Relaxed surfaces of Ba11In6O3 (I4/mcm)

Miller indices refer to the conventional cell with roughly a = 15.6 Å, c = 11.2 Å. A slab's termination, or an adsorbate's site, needn't be the most stable one. Unless it was free, the lattice is the bulk crystal's, which may come from another functional.

A (101) slab (44 Ba, 24 In and 12 O atoms), relaxed in r2SCAN+rVV10 with the first 42 atoms held:
80
Lattice="12.2099 0 0 2.5391 11.943 0 0 0 33.8345" pbc="T T F"
Ba 11.041 1.546 12.409
Ba 3.809 10.478 12.409
Ba 8.409 4.333 12.834
Ba 7.374 0.655 13.375
O 1.27 1.028 13.545
In 4.88 3.967 13.481
In 12.393 10.05 13.61
Ba 2.904 6.922 13.716
Ba 11.302 6.675 14.257
Ba 3.708 0.51 14.682
Ba 1.27 3.521 14.682
Ba 8.409 9.286 15.092
In 6.104 6.242 15.208
Ba 0 0 15.8
O 6.105 0 15.8
In 9.869 2.907 15.807
O 1.27 5.971 15.8
In 4.88 9.036 15.793
In 8.645 5.701 16.392
Ba 6.34 2.657 16.507
Ba 13.479 8.422 16.917
Ba 11.041 11.433 16.917
Ba 3.447 5.268 17.342
Ba 11.845 5.021 17.884
In 2.356 1.893 17.99
In 9.869 7.976 18.118
O 13.479 10.915 18.054
Ba 7.374 11.288 18.224
Ba 6.34 7.61 18.766
Ba 10.94 1.465 19.191
Ba 3.708 10.397 19.191
Ba 8.292 4.238 19.601
In 4.835 2.617 19.716
In 7.315 0.838 20.301
O 10.94 3.915 20.308
In 2.356 6.993 20.315
O 6.105 9.887 20.308
Ba 12.21 9.887 20.308
In 4.835 5.214 20.901
Ba 1.379 3.593 21.016
Ba 10.94 6.366 21.426
Ba 8.502 9.377 21.426
Ba 2.993 1.619 7.676
Ba 8.771 8.984 8.458
Ba 4.693 9.247 8.965
Ba 10.231 3.467 9.176
In 0.114 0.152 9.325
O 3.831 3.015 9.336
In 7.467 5.846 9.253
Ba 11.426 11.837 9.766
Ba 3.74 5.459 9.989
Ba 6.2 2.567 10.149
Ba 13.338 8.416 10.513
In 10.102 6.674 10.649
O 3.783 8.103 11.034
O 8.745 2.039 11.116
In 7.452 11.098 11.097
Ba 2.509 2.099 11.398
In 12.466 5.001 11.407
In 9.984 9.323 11.842
Ba 6.462 7.697 11.991
Ba 3.275 0.206 21.72
In 7.274 5.965 22.481
Ba 4.86 8.489 22.456
Ba 10.02 2.741 22.559
In 14.55 11.665 22.589
O 10.767 8.705 22.788
Ba 6.33 2.619 23.445
Ba 13.32 8.266 23.67
Ba 10.895 11.352 23.873
In 0.82 2.011 24.423
O 8.525 1.863 24.502
In 12.103 4.835 24.559
Ba 3.528 5.473 24.609
O 3.46 7.962 24.6
Ba 9.408 7.579 24.721
In 7.425 10.728 24.675
In 3.481 1.158 25.169
Ba 3.879 10.141 25.705
Ba 9.861 2.52 26.292

A (211) slab (44 Ba, 24 In and 12 O atoms), relaxed in r2SCAN+rVV10 with the first 27 atoms held:
80
Lattice="12.2099 0 0 4.5927 18.414 0 0 0 27.4717" pbc="T T F"
In 9.854 6.99 11.637
In 6.106 12.145 11.933
Ba 11.041 3.404 12.274
Ba 8.401 17.209 12.299
Ba 13.118 12.988 12.549
Ba 5.87 8.383 12.555
Ba 7.374 4.654 12.68
Ba 9.306 13.468 12.901
O 1.27 4.412 13.011
In 2.341 8.943 13.044
In 4.776 18.299 12.96
In 14.506 16.462 13.321
Ba 3.708 5.421 13.748
Ba 10.94 10.03 13.723
Ba 8.409 1.183 14.009
Ba 5.753 14.992 14.014
In 4.88 1.818 14.394
O 6.105 6.413 14.473
Ba 12.21 6.413 14.473
O 8.401 15.62 14.473
In 7.33 11.007 14.552
Ba 3.801 11.643 14.938
Ba 11.049 16.247 14.932
Ba 1.27 2.795 15.223
Ba 8.502 7.404 15.198
In 14.506 14.777 15.626
In 9.869 3.882 15.903
Ba 14.289 15.781 7.558
Ba 11.235 6.776 8.075
Ba 5.694 12.033 8.259
Ba 3.573 8.055 8.567
In 14.457 12.358 8.793
Ba 9.574 17.055 8.767
O 13.346 7.642 8.906
In 12.043 3.153 8.951
O 15.78 16.841 8.999
Ba 8.558 3.699 9.127
Ba 5.8 18.006 9.054
Ba 10.99 13.238 9.462
In 7.399 7.015 9.664
O 3.787 0.246 10.147
In 7.512 14.376 10.066
In 5.061 5.171 10.216
Ba 12.63 9.717 10.232
Ba 9.876 0.205 10.388
Ba 8.761 10.238 10.547
Ba 3.997 14.918 10.659
Ba 13.592 5.932 10.834
Ba 6.051 1.561 10.962
In 3.641 10.93 11.047
Ba 2.51 2.356 11.363
O 8.507 2.489 11.425
In 12.006 16.253 11.351
O 10.891 11.64 11.488
In 12.086 12.846 15.941
Ba 7.516 17.751 15.885
O 10.977 8.202 16.107
Ba 4.843 8.321 16.13
Ba 15.87 18.139 16.279
Ba 6.392 4.489 16.495
Ba 13.532 9.187 16.707
In 6.2 0.777 16.884
Ba 8.372 14.075 17.024
O 3.467 10.584 17.195
In 2.199 5.549 17.461
Ba 9.666 10.488 17.541
In 4.64 14.861 17.463
O 1.222 1.038 17.712
In 8.771 1.758 17.673
Ba 10.776 6.666 18.088
O 8.037 12.025 18.229
Ba 14.494 12.453 18.397
Ba 3.558 2.318 18.6
In 7.165 7.545 18.593
Ba 5.88 11.22 18.586
Ba 12.938 16.725 18.59
In 9.471 17.278 18.638
Ba 11.918 2.795 18.707
In 4.523 6.395 18.941
Ba 5.947 17.455 19.373
